Relaxed point defects in Ta4C2N (R-3m)

Each is one defect in a periodic cell, named by the atoms that it adds and removes. Nearby atoms may have rearranged, and its site needn't be the most stable one. Unless it was free, the lattice is the bulk crystal's, which may come from another functional.

Mg in place of one Ta atom (C18MgN9Ta35), relaxed in r2SCAN:
63
Lattice="-1.5682 -0.9054 -10.0357 -7.841 0.9054 10.0357 10.9774 6.3378 -20.0715" pbc="T T T"
Ta 9.414 5.435 -26.353
Ta 6.247 3.607 -23.864
C 4.705 4.522 -22.674
C 7.841 4.527 -22.625
Ta 3.142 5.424 -21.454
Ta 6.27 5.424 -21.454
Ta 4.709 2.719 -21.448
Mg 9.409 5.432 -21.296
N 3.145 3.618 -20.079
N 6.266 3.618 -20.077
Ta 4.698 4.533 -18.708
Ta 7.845 4.529 -18.724
C 4.699 2.713 -17.494
C 3.136 5.433 -17.489
C 6.272 5.437 -17.49
C 9.409 5.433 -17.495
Ta 3.137 3.626 -16.31
Ta 6.277 3.624 -16.326
Ta 4.707 6.335 -16.3
Ta 7.848 6.339 -16.307
Ta -0.001 1.808 -13.801
Ta 3.132 1.808 -13.805
Ta 1.566 4.544 -13.79
Ta 4.726 4.51 -13.827
C -0.003 -0.002 -12.623
C -1.572 2.719 -12.638
C 1.569 2.72 -12.622
C 4.709 2.719 -12.638
C 3.134 5.433 -12.588
Ta -1.573 0.915 -11.418
Ta 1.569 0.906 -11.397
Ta -0.009 3.623 -11.419
Ta 3.15 3.622 -11.418
N -1.546 -0.892 -10.008
N -3.135 1.82 -10.043
N 0.011 1.804 -10.022
N 3.123 1.803 -10.022
N 1.568 4.502 -10.014
Ta -0.001 0 -8.67
Ta -1.566 2.707 -8.672
Ta 1.566 2.719 -8.672
Ta 4.696 2.712 -8.673
Ta 3.132 5.431 -8.69
C -1.568 0.905 -7.453
C 0.004 3.619 -7.454
C 3.137 3.623 -7.452
C 1.567 0.905 -7.436
Ta -3.132 1.809 -6.274
Ta -0.001 1.814 -6.264
Ta 3.141 1.814 -6.275
Ta 1.572 4.532 -6.272
Ta -6.276 0 -3.766
Ta -3.123 -0.011 -3.755
Ta -0.021 -0.012 -3.751
Ta -1.572 2.744 -3.791
C -4.701 0.904 -2.586
C -1.569 0.903 -2.552
Ta -3.129 1.822 -1.382
N -6.273 0.013 0.014
N -3.158 0.012 0.022
Ta -1.571 0.902 1.346
Ta -4.703 0.902 1.364
C -3.135 1.81 2.583

Mg in place of one C atom (C17MgN9Ta36), relaxed in r2SCAN:
63
Lattice="-1.5682 -0.9054 -10.0357 -7.841 0.9054 10.0357 10.9774 6.3378 -20.0715" pbc="T T T"
Ta 9.823 5.671 -26.353
Mg 7.842 4.528 -25.923
Ta 6.248 3.607 -23.829
C 4.694 4.53 -22.67
C 7.848 4.531 -22.67
Ta 4.7 2.713 -21.478
Ta 6.281 5.419 -21.456
Ta 3.134 5.413 -21.434
Ta 9.406 5.43 -21.413
N 6.291 3.632 -20.111
N 4.711 6.32 -20.107
Ta 4.708 4.514 -18.742
Ta 7.967 4.6 -18.665
C 3.183 5.393 -17.586
C 6.229 5.393 -17.585
C 4.706 2.717 -17.491
Ta 3.125 3.634 -16.352
Ta 6.295 3.635 -16.35
Ta 4.706 6.371 -16.32
Ta 7.433 6.578 -16.322
Ta -0.007 1.774 -13.775
Ta 3.13 1.807 -13.835
Ta 1.588 4.513 -13.791
Ta 4.702 4.527 -13.836
C 4.7 2.714 -12.66
C -0.004 -0.002 -12.597
C -1.571 2.706 -12.634
C 1.571 2.71 -12.63
C 3.141 5.435 -12.629
Ta -1.586 0.913 -11.398
Ta 1.58 0.912 -11.417
Ta -0.007 3.636 -11.421
Ta 3.147 3.627 -11.421
N -0.012 1.825 -10.071
N 3.15 1.819 -10.071
N 1.572 4.507 -10.068
N 4.681 4.536 -10.068
Ta -0.012 -0.007 -8.745
Ta -1.578 2.725 -8.707
Ta 1.567 2.727 -8.743
Ta 4.714 2.722 -8.713
Ta 3.006 5.506 -8.621
C -1.579 0.965 -7.551
C 3.197 3.603 -7.551
C 1.57 0.906 -7.546
C -0.057 3.603 -7.55
Ta -3.131 1.795 -6.316
Ta 0.029 1.795 -6.284
Ta 3.114 1.798 -6.282
Ta 1.572 4.053 -6.286
Ta -3.138 0.024 -3.755
Ta -1.57 2.714 -3.8
Ta -6.308 0.013 -3.739
Ta 0.023 0.013 -3.735
C -4.709 0.911 -2.594
C -1.564 0.909 -2.593
Ta -3.126 1.817 -1.386
N -3.152 0.013 -0.032
N 0.01 0.006 -0.025
N -1.572 2.691 -0.032
Ta -4.695 0.899 1.293
Ta -1.57 0.755 1.415
C -3.122 1.873 2.485

Mg in place of one N atom (C18MgN8Ta36), relaxed in r2SCAN:
63
Lattice="-1.5682 -0.9054 -10.0357 -7.841 0.9054 10.0357 10.9774 6.3378 -20.0715" pbc="T T T"
Ta 9.411 5.433 -26.35
Ta 6.27 3.62 -23.888
C 4.74 4.507 -22.722
C 7.807 4.508 -22.727
Ta 3.266 5.359 -21.494
Ta 9.283 5.359 -21.5
Ta 4.704 2.716 -21.443
Ta 6.277 5.442 -21.446
N 6.274 3.622 -20.083
N 4.756 6.335 -20.069
Ta 4.696 4.53 -18.698
Ta 7.84 4.527 -18.7
C 4.706 2.717 -17.485
C 3.134 5.431 -17.478
C 6.269 5.43 -17.484
C 9.412 5.434 -17.485
Ta 3.155 3.619 -16.282
Ta 6.275 3.623 -16.316
Ta 4.714 6.324 -16.28
Ta 7.832 6.325 -16.288
Ta 0.016 1.813 -13.819
Ta 3.134 1.81 -13.791
Ta 1.575 4.512 -13.827
Ta 4.698 4.51 -13.825
C -1.568 2.757 -12.686
C -0.003 -0.002 -12.622
C 1.572 2.718 -12.624
C 4.703 2.715 -12.622
C 3.139 5.434 -12.629
Ta -1.567 1.054 -11.459
Ta 1.569 0.906 -11.407
Ta 0.01 3.621 -11.411
Ta 3.138 3.63 -11.41
N 3.135 1.81 -10.024
N 0.024 1.857 -10.033
N 1.544 4.481 -10.038
N 4.73 4.482 -10.036
Ta -1.57 2.707 -8.662
Ta 1.558 2.717 -8.661
Ta 4.705 2.717 -8.664
Ta 0.126 0.073 -8.607
Ta 3.135 5.284 -8.613
C -1.571 0.904 -7.442
C 1.602 0.925 -7.38
C -0.004 3.62 -7.448
C 3.136 3.581 -7.386
Ta 1.552 4.525 -6.252
Ta -3.13 1.828 -6.246
Ta -0.007 1.825 -6.244
Ta 3.14 1.813 -6.219
Ta -6.263 0.013 -3.784
Ta -3.145 0.013 -3.791
Ta -0.002 -0.001 -3.757
Ta -1.587 2.719 -3.789
C -4.701 0.908 -2.588
C -1.565 0.906 -2.593
Ta -3.128 1.808 -1.374
N -3.188 0.002 -0.002
Mg 0 0 0
N -1.594 2.761 0
Ta -4.709 0.896 1.375
Ta -1.698 0.979 1.423
C -3.172 1.831 2.65
